Relaxed structures: amorphous Ti69Ga23Ta8 oxide

A learned potential made each cell by melting and quenching, and DFT then relaxed it at 0 K.

A cell of the glass, with its volume free (Ga7O64Ta3Ti23), relaxed in r2SCAN+rVV10:
97
Lattice="10.3031 0 0 0 10.3031 0 0 0 10.3031" pbc="T T T"
O 2.138 9.736 0.029
O 3.404 3.926 0.346
O 0.045 7.703 0.337
O 6.047 9.544 0.253
Ti 0.003 1.222 0.359
O 8.813 5.437 0.521
Ti 0.373 5.814 0.667
O 5.921 6.343 0.735
O 9.304 9.905 0.831
Ti 3.853 6.068 0.92
Ti 6.049 1.085 1.127
O 1.566 1.907 1.183
Ti 8.63 3.592 1.214
Ti 3.396 2.38 1.268
O 4.093 7.933 1.27
Ti 6.184 8.052 1.39
O 2.117 6.037 1.638
O 7.473 2.034 1.684
Ga 2.826 9.19 1.678
O 0.154 4.176 1.763
O 5.164 2.562 1.984
Ti 9.798 8.457 2.041
O 9.697 1.857 2.138
O 7.934 7.683 2.285
O 3.683 0.359 2.446
O 7.622 4.469 2.683
O 10.194 6.676 2.656
O 1.286 8.927 2.677
O 6.671 10.257 2.676
O 4.661 5.398 2.861
Ti 0.904 2.944 2.976
Ga 5.841 3.986 2.985
Ga 8.315 0.918 3.079
O 2.909 2.808 3.081
O 5.556 8.03 3.214
Ti 8.221 6.134 3.414
Ga 1.547 6.181 3.46
O 9.413 9.718 3.482
O 1.231 1.23 4.015
O 9.844 3.275 4.122
Ta 3.202 1.192 4.182
O 2.984 7.039 4.196
O 1.674 4.532 4.286
Ti 4.696 6.65 4.333
Ti 6.002 9.447 4.355
Ti 0.696 9.688 4.5
O 6.772 6.155 4.587
O 5.07 0.755 4.728
O 5.799 3.385 4.715
O 9.335 6.09 4.771
O 8.025 1.485 4.877
O 2.631 9.801 4.995
O 0.606 8.064 5.31
O 7.514 9.245 5.285
O 4.914 8.456 5.579
Ti 9.153 2.831 5.67
O 3.477 2.339 5.773
O 8.062 4.174 5.851
Ti 5.339 2.332 6.015
O 4.843 5.721 6.011
O 10.033 0.145 6.104
Ga 1.826 4.162 6.094
Ta 9.918 6.889 6.446
Ti 8.077 0.231 6.456
O 0.674 2.738 6.519
Ta 6.794 5.421 6.545
Ti 3.455 8.994 6.616
O 0.667 5.469 6.811
O 7.986 6.855 6.805
O 6.29 0.83 6.981
O 2.959 7.464 7.181
O 8.698 1.925 7.426
O 6.105 3.403 7.411
O 2.09 10.298 7.439
Ti 0.604 1.123 7.514
O 3.042 4.369 7.523
Ga 4.005 6.007 7.754
O 10.118 8.015 8.013
O 7.822 9.57 8.131
O 4.396 9.731 8.205
O 8.069 4.797 8.261
O 5.881 6.011 8.262
Ti 7.558 3.059 8.67
Ti 6.206 10.219 8.681
O 1.838 2.022 8.902
O 10.152 0.273 8.986
Ti 2.962 0.401 9.134
Ga 2.281 3.87 9.133
Ti 9.274 8.743 9.394
O 0.911 4.972 9.544
O 3.515 6.213 9.54
O 6.687 1.443 9.574
Ti 7.26 5.852 9.687
O 7.809 7.629 9.812
O 9.271 2.605 9.984
O 4.215 1.241 10.273
O 7.022 3.908 10.276

A cell of the glass, with its volume free (Ga8O63Ta2Ti23), relaxed in r2SCAN+rVV10:
96
Lattice="10.4653 0 0 0 10.4653 0 0 0 10.4653" pbc="T T T"
O 5.547 1.24 0.131
O 6.101 3.881 0.162
Ga 4.317 4.539 0.235
O 8.64 4.9 0.235
O 0.09 9.202 0.313
Ti 9.74 0.454 0.539
Ti 8.128 6.811 0.535
Ti 1.772 2.728 0.589
O 0.949 0.944 1.085
O 8.598 2.1 1.146
O 3.625 2.817 1.173
O 2.75 7.727 1.197
Ti 1.775 9.452 1.314
Ti 7.49 3.989 1.472
O 3.407 10.449 1.633
O 0.848 3.517 1.795
O 9.072 7.407 1.847
Ta 4.624 1.33 1.925
O 4.15 5.514 1.874
O 6.817 5.749 1.853
O 8.985 10.287 2.217
O 5.552 8.047 2.413
O 6.488 2.718 2.51
O 6.208 0.223 2.628
Ti 7.84 1.249 2.59
Ti 2.533 6.354 2.568
O 0.811 6.056 2.783
O 0.998 9.036 2.792
Ti 5.479 6.332 2.986
O 8.577 4.267 3.076
Ga 10.435 4.458 3.115
Ga 9.616 8.665 3.063
O 4.055 1.964 3.632
Ti 6.121 9.15 3.731
O 3.497 7.096 3.891
O 7.866 8.667 3.919
O 2.829 4.599 3.992
O 8.41 1.835 4.22
O 5.802 4.77 4.192
Ti 4.341 3.59 4.481
O 0.539 3.509 4.622
Ti 7.354 3.546 4.557
O 5.813 7.407 4.846
O 4.63 9.797 4.801
O 9.926 8.53 4.983
O 0.417 0.708 5.055
Ga 9.869 2.276 5.337
O 5.929 2.397 5.397
Ti 3.864 8.209 5.353
O 6.898 10.166 5.502
O 0.758 5.912 5.578
O 2.2 8.839 5.594
Ti 1.861 4.521 5.67
O 8.438 3.945 5.775
Ti 8.176 8.845 5.854
O 3.775 3.849 6.144
Ta 0.62 9.664 6.076
Ti 5.552 0.774 6.159
O 8.172 6.963 6.21
Ga 9.879 6.436 6.684
Ti 6.191 6.961 6.682
O 4.413 7.557 6.947
O 9.124 10.033 6.941
O 1.491 3.266 7.149
O 4.06 0.441 7.186
O 9.703 2.036 7.16
O 6.022 5.334 7.273
O 2.535 5.529 7.468
O 0.233 8.014 7.45
O 1.448 0.158 7.579
O 6.85 8.517 7.623
O 6.52 0.95 7.847
Ga 4.296 4.897 7.771
O 10.024 5.151 8.029
Ti 8.461 0.933 8.165
Ti 0.915 1.923 8.174
Ti 3.097 10.43 8.64
O 4.627 3.285 8.672
Ti 1.406 4.949 8.778
O 7.887 2.73 8.891
O 10.026 0.96 9.247
Ga 9.144 4.012 9.167
Ti 6.024 2.413 9.303
Ti 0.289 7.973 9.306
Ti 6.506 9.215 9.309
O 2.438 1.475 9.41
O 2.2 8.892 9.413
O 4.608 9.28 9.415
O 4.368 6.059 9.498
O 9.081 7.33 9.52
O 0.411 3.277 9.552
O 1.19 6.478 9.741
O 7.968 10.318 9.721
Ga 3.608 7.686 9.93
O 2.527 4.269 10.088
O 6.693 7.882 10.442

A cell of the glass, with its volume free (Ga7O64Ta3Ti23), relaxed in r2SCAN+rVV10:
97
Lattice="10.4062 0 0 0 10.4062 0 0 0 10.4062" pbc="T T T"
O 6.371 0.887 0.085
Ti 6.671 7.242 0.231
Ga 1.871 7.295 0.187
O 8.233 6.153 0.326
O 5.584 8.972 0.254
O 3.859 1.185 0.424
O 8.567 3.213 0.354
O 5.388 6.101 0.546
O 5.103 3.324 0.626
Ti 3.983 4.842 0.853
O 0.651 8.61 0.897
Ga 1.533 10.347 0.921
O 0.48 4.37 1.112
O 3.134 9.396 1.343
O 7.885 8.504 1.375
Ti 6.674 10.006 1.436
O 8.289 0.929 1.475
O 0.971 1.521 1.579
O 2.712 6.356 1.551
O 2.977 3.516 1.925
Ti 9.616 8.193 1.987
Ti 4.184 2.061 2.124
Ti 8.167 2.713 2.173
O 7.015 4.173 2.306
Ti 1.172 3.105 2.397
O 5.762 0.829 2.542
O 5.75 8.681 2.758
O 9.777 6.658 2.934
O 9.669 3.241 3.046
O 3.304 0.825 3.138
Ti 4.067 9.525 3.072
O 9.966 9.386 3.215
O 4.583 5.635 3.333
Ti 2.923 6.361 3.441
O 4.956 3.032 3.672
O 1.641 4.991 3.688
O 7.058 6.639 3.74
O 3.005 8.266 3.765
Ta 6.266 4.807 3.9
O 7.543 2.347 3.979
O 1.611 2.458 4.117
O 7.677 10.057 4.342
Ga 6.356 0.975 4.383
Ti 6.618 8.387 4.546
Ti 8.973 6.412 4.557
O 8.183 4.732 4.788
O 5.168 9.836 4.784
O 9.861 1.197 4.938
Ti 9.094 2.964 4.903
Ti 9.521 9.832 4.959
O 8.493 8.069 5.295
O 1.18 9.728 5.279
Ti 1.603 1.171 5.361
Ga 4.321 2.802 5.42
O 2.524 6.548 5.356
Ti 1.507 4.902 5.537
O 5.731 4.315 5.722
O 10.353 6.211 5.785
O 3.382 1.149 5.876
O 0.098 3.679 5.896
O 6.007 7.315 5.926
Ga 2.237 8.285 5.938
O 5.8 1.726 6.049
O 3.016 3.885 6.112
O 8.314 2.658 6.639
Ti 4.751 10.342 6.728
O 3.695 8.973 6.779
O 6.592 9.697 6.991
O 1.045 1.594 7.122
O 9.524 9.876 7.05
Ti 6.629 3.242 7.234
Ti 6.015 6.352 7.441
O 1.63 5.263 7.53
O 1.136 8.099 7.486
Ga 10.01 2.813 7.579
Ti 0.242 6.616 7.75
O 7.03 4.903 7.849
O 4.297 6.032 7.764
Ti 3.314 4.586 7.948
O 8.932 7.256 7.898
Ta 8.033 8.949 7.904
O 4.68 3.163 8.122
Ga 0.506 0.156 8.221
O 9.775 4.364 8.538
O 4.554 0.378 8.571
O 6.957 2.284 8.784
O 6.599 7.553 8.776
O 9.748 1.51 8.971
O 3.2 7.986 9.538
O 8.292 9.872 9.463
O 1.789 10.307 9.488
Ti 5.093 2.002 9.624
O 0.474 6.408 9.73
O 3.044 4.672 9.791
Ti 3.871 9.563 9.942
Ti 8.173 1.432 9.978
Ta 9.613 4.923 10.309

A cell of the glass, with its volume free (Ga9O67Ta3Ti23), relaxed in r2SCAN+rVV10:
102
Lattice="10.6476 0 0 0 10.6476 0 0 0 10.6476" pbc="T T T"
Ti 1.824 5.05 0.044
O 7.847 10.026 0.03
Ti 6.091 0.131 0.058
Ga 9.633 4.262 0.134
O 8.398 5.606 0.067
Ti 2.826 1.697 0.534
O 6.86 1.825 0.491
Ga 8.655 1.397 0.687
O 6.964 7.797 0.782
O 0.963 9.35 0.873
O 1.064 1.359 1.004
O 3.397 5.309 1.192
O 0.478 4.973 1.292
O 9.288 2.987 1.483
Ti 7.533 6.078 1.544
O 9.536 7.902 1.509
Ga 4.969 3.944 1.625
O 5.61 10.072 1.614
Ti 8.276 9.209 1.777
O 6.832 4.336 1.854
O 3.039 10.591 1.931
O 9.274 0.226 1.975
O 3.836 2.416 1.983
O 3.712 8.044 2.155
Ti 2.051 9.113 2.449
O 1.508 7.156 2.457
O 8.888 5.618 2.713
Ga 5.585 8.412 2.674
Ti 3.172 6.303 2.753
O 5.986 6.561 2.828
O 1.248 2.566 3.045
Ti 4.493 0.493 3.092
Ti 10.473 1.356 3.153
Ti 8.407 3.786 3.16
Ti 0.193 5.723 3.15
O 7.385 8.85 3.215
O 5.999 1.463 3.35
O 4.379 4.443 3.411
O 0.691 10.367 3.374
O 1.911 5.019 3.631
Ti 2.761 3.199 3.672
O 8.566 2.003 3.753
O 10.085 4.114 4.138
O 4.705 9.536 4.057
O 3.459 1.384 4.333
Ga 5.724 5.423 4.31
O 7.025 3.953 4.391
O 10.536 6.942 4.433
O 4.009 6.783 4.472
O 2.165 8.932 4.55
O 0.062 1.391 5.028
Ta 6.901 1.948 4.987
Ti 3.826 8.308 5.345
Ti 0.937 10.316 5.314
O 2.256 3.118 5.498
Ga 0.385 3.37 5.595
O 6.811 0.199 5.775
O 5.244 2.472 5.824
O 6.079 5.962 5.991
Ti 0.837 7.073 5.962
O 10.639 8.908 6.172
O 0.72 5.216 6.298
O 2.139 0.355 6.439
Ta 3.543 1.79 6.386
O 8.079 2.466 6.444
O 5.186 8.616 6.544
O 2.578 7.451 6.652
Ti 6.187 9.934 7.202
O 4.524 0.374 7.418
O 10.424 3.044 7.361
O 8.597 5.463 7.404
O 9.6 0.15 7.458
Ti 6.832 5.553 7.519
O 7.765 8.981 7.736
Ga 10.314 5.063 7.836
O 0.305 7.112 7.824
Ti 9.66 8.925 7.837
Ta 9.022 1.85 7.944
O 3.351 2.846 7.872
O 5.903 4.045 8.153
Ti 2.276 7.23 8.543
O 7.054 1.313 8.557
O 6.37 6.793 8.82
Ga 4.075 4.066 8.999
O 3.039 5.599 8.991
Ga 3.756 10.349 8.977
O 3.136 8.64 9.06
O 0.209 9.335 9.221
O 5.739 9.547 9.243
O 8.435 3.323 9.358
O 2.156 0.629 9.499
Ti 6.687 2.866 9.469
O 0.288 4.583 9.489
O 9.052 7.82 9.452
Ti 7.178 8.174 9.56
O 9.753 1.224 9.827
Ti 0.627 0.211 10.302
O 4.431 0.956 10.257
O 1.324 6.911 10.255
O 2.56 3.33 10.391
O 5.21 3.727 10.44
Ti 10.554 7.99 10.629

A cell of the glass, with its volume free (Ga8O65Ta2Ti24), relaxed in r2SCAN+rVV10:
99
Lattice="10.5156 0 0 0 10.5156 0 0 0 10.5156" pbc="T T T"
Ti 7.142 3.772 0.25
O 2.774 5.332 0.154
Ga 1.439 6.59 0.15
O 9.8 8.592 0.24
Ga 8.77 10.149 0.342
O 10.435 0.48 0.461
O 8.051 6.67 0.552
Ti 1.142 9.463 0.66
O 4.453 1.732 0.811
O 8.852 3.965 0.837
O 5.41 4.296 0.851
O 5.649 7.534 1.146
Ga 1.894 3.887 1.175
O 7.37 0.043 1.381
O 1.384 7.832 1.632
O 0.729 5.41 1.655
O 3.716 9.572 1.69
Ti 4.725 2.757 2.237
O 0.521 2.964 2.188
Ti 7.236 6.967 2.152
O 1.409 0.094 2.396
O 6.697 2.547 2.376
Ti 9.688 4.382 2.362
O 3.182 3.784 2.498
Ga 4.377 7.998 2.548
O 7.622 5.207 2.719
O 8.336 8.246 2.729
Ti 7.427 0.817 3.009
Ga 0.205 1.367 3.043
O 3.176 6.622 3.012
Ti 3.097 0.003 3.189
Ti 1.125 6.68 3.176
O 9.224 0.192 3.301
O 4.191 1.428 3.408
O 9.024 3.15 3.588
O 9.951 5.826 3.727
O 5.852 7.328 3.681
Ti 7.028 3.86 3.841
O 5.279 4.211 3.81
Ga 3.593 5.029 3.932
O 0.4 8.22 3.999
O 3.74 9.024 4.114
O 6.453 10.349 4.125
Ti 9.286 8.907 4.185
O 1.759 5.265 4.442
O 0.188 1.729 4.887
O 7.391 2.022 4.874
O 2.096 0.135 5.045
O 8.225 7.412 5.16
O 7.905 4.61 5.366
Ti 6.27 7.527 5.474
Ta 9.13 2.778 5.62
Ti 9.365 5.98 5.599
Ti 6.067 0.707 5.827
O 3.683 4.893 5.935
Ti 3.235 9.362 5.876
O 9.469 9.665 5.94
O 10.322 4.243 6.026
O 5.119 2.367 6.087
O 4.307 7.699 6.22
Ti 0.552 0.342 6.28
Ti 1.61 4.991 6.275
O 0.411 6.605 6.329
O 6.698 9.007 6.387
O 4.476 10.445 6.445
O 6.075 6.039 6.591
O 9.524 1.434 6.897
O 1.672 8.989 6.905
O 2.046 3.288 6.965
O 7.169 0.629 7.249
Ta 3.86 2.934 7.328
O 7.92 3.197 7.295
Ti 4.189 6.22 7.267
Ti 7.308 4.935 7.534
O 8.683 5.995 7.493
Ti 8.149 9.393 7.551
O 2.358 6.184 7.672
O 1.193 0.86 7.855
Ti 0.968 7.682 7.951
O 9.764 8.371 8.101
O 4.565 4.373 8.334
Ti 8.29 1.799 8.531
O 3.94 1.609 8.603
O 7.405 8.137 8.903
O 4.748 6.768 9.073
O 8.531 10.487 9.059
O 9.797 2.416 9.28
O 7.028 4.913 9.326
O 0.053 6.257 9.428
Ti 0.85 1.549 9.577
Ti 9.041 7.235 9.632
O 1.723 8.186 9.635
O 5.124 9.734 9.622
O 7.075 2.245 9.856
Ga 5.795 8.084 9.863
Ti 4.017 0.484 10.094
Ga 4.485 5.191 10.067
O 2.207 0.096 10.186
O 1.891 2.821 10.2

A cell of the glass, with its volume free (Ga7O64Ta3Ti23), relaxed in r2SCAN+rVV10:
97
Lattice="10.4744 0 0 0 10.4744 0 0 0 10.4744" pbc="T T T"
Ti 3.404 2.7 0.13
Ti 1.182 6.981 0.427
O 5.267 2.034 0.465
O 6.705 5.34 0.493
O 8.654 3.99 0.628
O 0.063 5.499 0.628
Ti 3.98 6.011 0.594
Ti 6.756 3.42 0.755
Ti 8.587 5.925 0.962
O 1.691 8.827 1.024
O 3.859 4.254 1.102
O 9.689 7.909 1.146
Ga 9.222 1.166 1.162
O 0.207 2.314 1.267
Ti 2.706 10.412 1.311
O 7.524 1.731 1.35
O 4.413 9.952 1.695
Ga 5.9 0.78 1.801
O 2.377 6.37 1.833
O 4.963 6.993 1.846
O 3.003 1.982 1.921
Ti 0.213 9.162 2.288
O 6.077 3.905 2.438
O 6.729 9.706 2.533
O 1.428 0.218 2.61
O 7.943 6.155 2.563
O 9.36 10.415 2.622
Ti 1.1 2.216 2.898
Ga 6.139 5.774 2.899
Ga 5.219 8.685 3.03
Ti 4.113 3.283 3.108
O 1.994 3.826 3.173
O 5.285 1.71 3.354
Ti 3.15 6.484 3.513
O 0.259 8.096 3.64
O 10.087 3.225 3.676
O 4.395 5.114 3.725
O 3.418 8.315 3.762
Ga 7.941 10.088 3.849
O 6.033 7.258 4.141
Ti 0.769 4.667 4.44
O 9.841 5.781 4.474
O 7.955 1.247 4.634
O 0.703 1.395 4.675
O 3.549 2.62 4.719
O 1.971 6.088 4.721
O 5.233 9.935 4.759
O 8.199 8.633 4.921
Ti 4.739 1.277 5.109
Ti 9.677 7.525 5.107
Ti 9.304 2.244 5.178
Ga 3.725 9.008 5.483
O 3.04 0.182 5.934
Ti 6.629 7.433 5.91
O 0.388 9.27 5.907
O 8.571 3.64 5.991
O 8.093 6.416 6.028
Ti 1.064 0.561 6.205
O 0.693 4.106 6.16
O 4.544 7.567 6.244
O 5.623 2.166 6.478
O 9.786 1.19 6.817
Ti 9.383 5.067 6.821
O 10.376 6.891 6.771
O 6.743 8.859 7.15
O 1.881 2.067 7.29
O 3.034 5.112 7.442
O 5.959 6.233 7.474
O 2.464 7.865 7.474
Ta 0.694 8.437 7.681
Ti 1.793 3.848 7.842
Ta 3.989 6.696 7.947
O 1.39 10.215 8.098
O 8.259 4.963 8.182
O 9.275 9.277 8.186
O 4.707 0.383 8.325
Ga 2.892 0.869 8.346
Ti 5.695 2.167 8.262
Ti 9.06 0.74 8.507
O 7.207 0.883 8.484
O 0.171 4.588 8.453
Ta 6.041 9.5 8.705
O 3.929 2.695 8.757
Ti 6.789 5.507 9.026
O 4.723 8.232 9.052
O 6.477 3.553 9.226
O 9.544 2.294 9.332
O 0.273 7.688 9.396
O 4.8 5.638 9.453
O 1.795 3.469 9.836
O 2.641 6.623 9.827
O 8.087 6.896 9.789
Ti 8.944 8.569 9.957
O 2.691 0.86 10.209
Ti 10.36 3.713 10.164
O 7.175 9.275 10.169
O 9.56 10.416 10.309
